Relaxed point defects in Zr2TiN (Immm)

Each is one defect in a periodic cell, named by the atoms that it adds and removes. Nearby atoms may have rearranged, and its site needn't be the most stable one. Unless it was free, the lattice is the bulk crystal's, which may come from another functional.

Nb in place of one Zr atom (N15NbTi15Zr29), relaxed in r2SCAN:
60
Lattice="0 0 -9.9653 -8.3156 -6.1255 4.9826 -8.3156 6.1255 -4.9826" pbc="T T T"
Zr -11.637 2.046 -11.489
Zr -8.311 2.039 -11.495
Zr -4.985 2.046 -11.49
Ti -9.974 0.002 -9.965
N -13.307 2.044 -9.957
N -9.974 2.045 -9.963
N -6.649 2.045 -9.964
N -3.317 2.044 -9.956
Ti -9.951 4.088 -10.003
Ti -6.67 4.087 -10.004
Zr -11.636 2.053 -8.442
Zr -8.311 2.053 -8.442
Zr -4.987 2.053 -8.443
Zr -9.973 -4.086 -6.495
Zr -6.651 -4.086 -6.495
Zr -13.307 0.001 -6.51
Zr -9.981 0.002 -6.503
Zr -6.642 0.002 -6.503
Zr -3.317 0.001 -6.51
Zr -9.973 4.09 -6.495
Zr -6.651 4.091 -6.495
Ti -8.313 -6.122 -4.974
N -8.311 -4.082 -4.966
Ti -11.634 -2.041 -4.979
Ti -8.312 -2.042 -4.971
Ti -4.989 -2.041 -4.978
N -14.98 0.001 -4.994
N -11.644 0.002 -4.983
N -8.312 0.003 -4.986
N -4.979 0.002 -4.982
N -1.643 0.001 -4.997
Ti -11.634 2.046 -4.981
Ti -8.312 2.048 -4.97
Ti -4.988 2.046 -4.98
N -8.311 4.089 -4.966
Zr -13.314 0.003 -3.469
Zr -9.979 0.003 -3.456
Zr -6.644 0.003 -3.457
Zr -3.308 0.003 -3.467
Zr -9.964 -4.117 -3.431
Zr -6.659 -4.119 -3.43
Zr -9.964 4.123 -3.43
Zr -6.659 4.124 -3.429
Nb -8.31 -6.122 -1.489
Zr -11.637 -2.04 -1.524
Zr -8.311 -2.034 -1.53
Zr -4.985 -2.04 -1.525
Ti -9.951 -4.085 -0.038
Ti -6.671 -4.084 -0.039
N -13.307 -2.039 0.009
N -9.974 -2.042 0.002
N -6.649 -2.042 0.001
N -3.317 -2.039 0.01
Ti -13.292 0.002 -0.003
Ti -6.648 0.002 -0.001
Ti -3.331 0.002 -0.004
Zr -8.312 -6.123 1.515
Zr -11.636 -2.049 1.523
Zr -8.311 -2.049 1.523
Zr -4.988 -2.049 1.523

Nb in place of one Ti atom (N15NbTi14Zr30), relaxed in r2SCAN:
60
Lattice="0 0 -9.9653 -8.3156 -6.1255 4.9826 -8.3156 6.1255 -4.9826" pbc="T T T"
Zr -11.643 2.038 -11.49
Zr -8.316 2.033 -11.486
Zr -4.988 2.038 -11.49
N -13.306 2.045 -9.965
N -9.981 2.041 -9.965
N -6.65 2.041 -9.965
N -3.325 2.045 -9.965
Ti -9.976 4.084 -9.965
Ti -6.655 4.084 -9.965
Zr -11.643 2.038 -8.441
Zr -8.316 2.033 -8.445
Zr -4.988 2.038 -8.441
Zr -9.983 -4.076 -6.514
Zr -6.648 -4.076 -6.514
Zr -13.307 0 -6.503
Zr -9.982 0 -6.507
Zr -6.649 0 -6.507
Zr -3.324 0 -6.503
Zr 0 0 -6.512
Zr -9.983 4.076 -6.514
Zr -6.648 4.076 -6.514
N -8.316 -4.013 -4.983
Ti -11.651 -2.04 -4.983
Ti -8.316 -2.026 -4.983
Ti -4.98 -2.04 -4.983
N -14.972 0 -4.983
N -11.644 0 -4.983
N -8.316 0 -4.983
N -4.987 0 -4.983
N -1.659 0 -4.983
Ti -11.651 2.04 -4.983
Ti -8.316 2.026 -4.983
Ti -4.98 2.04 -4.983
N -8.316 4.013 -4.983
Zr -9.983 -4.076 -3.452
Zr -6.648 -4.076 -3.452
Zr -13.307 0 -3.462
Zr -9.982 0 -3.458
Zr -6.649 0 -3.458
Zr -3.324 0 -3.462
Zr 0 0 -3.453
Zr -9.983 4.076 -3.452
Zr -6.648 4.076 -3.452
Zr -11.643 -2.038 -1.524
Zr -8.316 -2.033 -1.521
Zr -4.988 -2.038 -1.524
Ti -9.976 -4.084 0
Ti -6.655 -4.084 0
N -13.306 -2.045 0
N -9.981 -2.041 0
N -6.65 -2.041 0
N -3.325 -2.045 0
Ti -13.311 0 0
Ti -9.981 0 0
Ti -6.65 0 0
Ti -3.32 0 0
Nb 0 0 0
Zr -11.643 -2.038 1.524
Zr -8.316 -2.033 1.521
Zr -4.988 -2.038 1.524

Nb in place of one N atom (N14NbTi15Zr30), relaxed in r2SCAN:
60
Lattice="0 0 -9.9653 -8.3156 -6.1255 4.9826 -8.3156 6.1255 -4.9826" pbc="T T T"
Ti -8.364 6.066 -14.813
Zr -11.658 1.938 -11.494
Zr -8.323 1.981 -11.47
Zr -4.974 1.981 -11.47
Zr -8.331 6.055 -11.472
Ti -10.075 4.035 -10.077
N -13.268 2.002 -9.954
N -6.649 2.116 -9.972
Ti -6.649 4.155 -9.951
Ti -10.001 -0.014 -9.873
Ti -3.296 -0.014 -9.874
Ti -6.648 0.087 -9.874
N -9.993 2.012 -9.945
N -3.303 2.012 -9.945
Ti -13.248 -0.059 -9.831
Zr -11.671 2.068 -8.405
Zr -8.32 2.122 -8.436
Zr -4.977 2.122 -8.436
Zr -8.609 5.781 -8.317
Zr -9.964 0.01 -6.562
Zr -6.648 0.008 -6.589
Zr -3.333 0.01 -6.563
Zr -9.954 -4.188 -6.512
Zr -13.281 -0.072 -6.49
Zr -9.983 4.062 -6.451
Zr -6.649 -4.25 -6.416
Zr -6.648 4.109 -6.443
Ti -11.537 -2.09 -5.095
Ti -8.321 -2.053 -5.088
Ti -4.976 -2.054 -5.089
N -8.296 -0.012 -5.071
N -5 -0.012 -5.071
N -8.344 -4.123 -4.972
N -11.574 -0.052 -5.02
N -1.724 -0.053 -5.021
Ti -11.711 1.989 -4.988
Ti -8.311 2.026 -5.008
Ti -4.986 2.025 -5.007
N -8.32 4.04 -4.9
Nb -14.964 1.134 -4.066
Zr -6.648 -3.989 -3.53
Zr -9.915 -0.008 -3.513
Zr -3.382 -0.008 -3.513
Zr -6.649 0.052 -3.546
Zr -9.941 -4.057 -3.422
Zr -10.023 3.994 -3.416
Zr -6.648 4.053 -3.39
Zr -13.003 -0.344 -3.335
Zr -8.384 -1.825 -1.599
Zr -4.912 -1.822 -1.599
Zr -11.628 -2.064 -1.468
Ti -6.646 -3.755 -0.84
N -6.648 -1.855 -0.135
Ti -9.902 -4.137 -0.004
N -9.94 -2.067 0.015
N -3.356 -2.067 0.015
N -13.292 -2.086 0.082
Zr -8.244 -2.133 1.466
Zr -5.052 -2.133 1.466
Zr -11.59 -2.131 1.567
